Relaxed crystal structures

Ti2VCN2 (I4/mmm), relaxed in r2SCAN:
{"group": "I4/mmm", "cell": {"a": 2.965, "c": 12.802}, "sites": [["V", "2a", 0, 0, 0], ["C", "2b", 0, 0, 0.5], ["Ti", "4e", 0, 0, 0.3387], ["N", "4e", 0, 0, 0.1675]]}

Ti2VCN2 (I4/mmm), no spin, relaxed in r2SCAN:
{"group": "I4/mmm", "cell": {"a": 2.96, "c": 12.782}, "sites": [["V", "2a", 0, 0, 0], ["C", "2b", 0, 0, 0.5], ["Ti", "4e", 0, 0, 0.3386], ["N", "4e", 0, 0, 0.1672]]}

Ti4MoC2N3 (P63/mmc), relaxed in r2SCAN:
{"group": "P6_3/mmc", "cell": {"a": 3, "c": 24.962}, "sites": [["N", "2a", 0, 0, 0], ["Ti", "4f", "1/3", "2/3", 0.048], ["N", "4f", "1/3", "2/3", 0.5983], ["Ti", "4e", 0, 0, 0.1471], ["C", "4f", "1/3", "2/3", 0.1979], ["Mo", "2d", "1/3", "2/3", 0.75]]}

Ti4MoC3N2 (P63/mmc), relaxed in r2SCAN:
{"group": "P6_3/mmc", "cell": {"a": 3.016, "c": 25.021}, "sites": [["C", "2a", 0, 0, 0], ["Ti", "4f", "1/3", "2/3", 0.048], ["N", "4f", "1/3", "2/3", 0.6003], ["Ti", "4e", 0, 0, 0.148], ["C", "4f", "1/3", "2/3", 0.1981], ["Mo", "2d", "1/3", "2/3", 0.75]]}

Ti5MoC2N4 (R3m), relaxed in r2SCAN:
{"group": "R3m", "cell": {"a": 2.995, "c": 45.124}, "sites": [["Mo", "3a", 0, 0, 0], ["C", "3a", 0, 0, 0.3635], ["Ti", "3a", 0, 0, 0.0611], ["N", "3a", 0, 0, 0.754], ["Ti", "3a", 0, 0, 0.4475], ["N", "3a", 0, 0, 0.1418], ["Ti", "3a", 0, 0, 0.8358], ["N", "3a", 0, 0, 0.5289], ["Ti", "3a", 0, 0, 0.2221], ["N", "3a", 0, 0, 0.9168], ["Ti", "3a", 0, 0, 0.6109], ["C", "3a", 0, 0, 0.305]]}

Ti4VMoC3N3 (R3m), relaxed in r2SCAN:
{"group": "R3m", "cell": {"a": 2.984, "c": 44.995}, "sites": [["Mo", "3a", 0, 0, 0], ["C", "3a", 0, 0, 0.3637], ["V", "3a", 0, 0, 0.0604], ["C", "3a", 0, 0, 0.7516], ["Ti", "3a", 0, 0, 0.4455], ["N", "3a", 0, 0, 0.1411], ["Ti", "3a", 0, 0, 0.8349], ["N", "3a", 0, 0, 0.5281], ["Ti", "3a", 0, 0, 0.2216], ["N", "3a", 0, 0, 0.9164], ["Ti", "3a", 0, 0, 0.6106], ["C", "3a", 0, 0, 0.3048]]}

Ti2VCN2 (R3m), relaxed in r2SCAN:
{"group": "R3m", "cell": {"a": 2.933, "c": 22.694}, "sites": [["V", "3a", 0, 0, 0], ["N", "3a", 0, 0, 0.3934], ["Ti", "3a", 0, 0, 0.1162], ["N", "3a", 0, 0, 0.8372], ["Ti", "3a", 0, 0, 0.5601], ["C", "3a", 0, 0, 0.2821]]}

Ti5MoC2N4 (P-3m1), relaxed in r2SCAN:
{"group": "P-3m1", "cell": {"a": 3.017, "c": 14.804}, "sites": [["Mo", "1a", 0, 0, 0], ["C", "2d", "1/3", "2/3", 0.0875], ["Ti", "2d", "1/3", "2/3", 0.8318], ["N", "2c", 0, 0, 0.2538], ["Ti", "2d", "1/3", "2/3", 0.3364], ["N", "2d", "1/3", "2/3", 0.5819], ["Ti", "1b", 0, 0, 0.5]]}

Ti4VMoC3N3 (P63mc), relaxed in r2SCAN:
{"group": "P6_3mc", "cell": {"a": 2.99, "c": 29.754}, "sites": [["Mo", "2a", 0, 0, 0], ["C", "2b", "1/3", "2/3", 0.0442], ["V", "2b", "1/3", "2/3", 0.5866], ["C", "2a", 0, 0, 0.1244], ["Ti", "2b", "1/3", "2/3", 0.166], ["N", "2b", "1/3", "2/3", 0.709], ["Ti", "2a", 0, 0, 0.2504], ["N", "2b", "1/3", "2/3", 0.2905], ["Ti", "2b", "1/3", "2/3", 0.8309], ["N", "2a", 0, 0, 0.3733], ["Ti", "2b", "1/3", "2/3", 0.4148], ["C", "2b", "1/3", "2/3", 0.9564]]}

Ti4VMoC3N3 (P63/mmc), relaxed in r2SCAN:
{"group": "P6_3/mmc", "cell": {"a": 2.974, "c": 60.553}, "sites": [["C", "2a", 0, 0, 0], ["Ti", "4f", "1/3", "2/3", 0.0203], ["N", "4f", "1/3", "2/3", 0.5415], ["Ti", "4e", 0, 0, 0.0617], ["N", "4f", "1/3", "2/3", 0.0819], ["Ti", "4f", "1/3", "2/3", 0.6019], ["N", "4e", 0, 0, 0.122], ["Ti", "4f", "1/3", "2/3", 0.1434], ["C", "4f", "1/3", "2/3", 0.6639], ["V", "4e", 0, 0, 0.1821], ["C", "4f", "1/3", "2/3", 0.2047], ["Mo", "4e", 0, 0, 0.2268], ["C", "2c", "1/3", "2/3", 0.25]]}
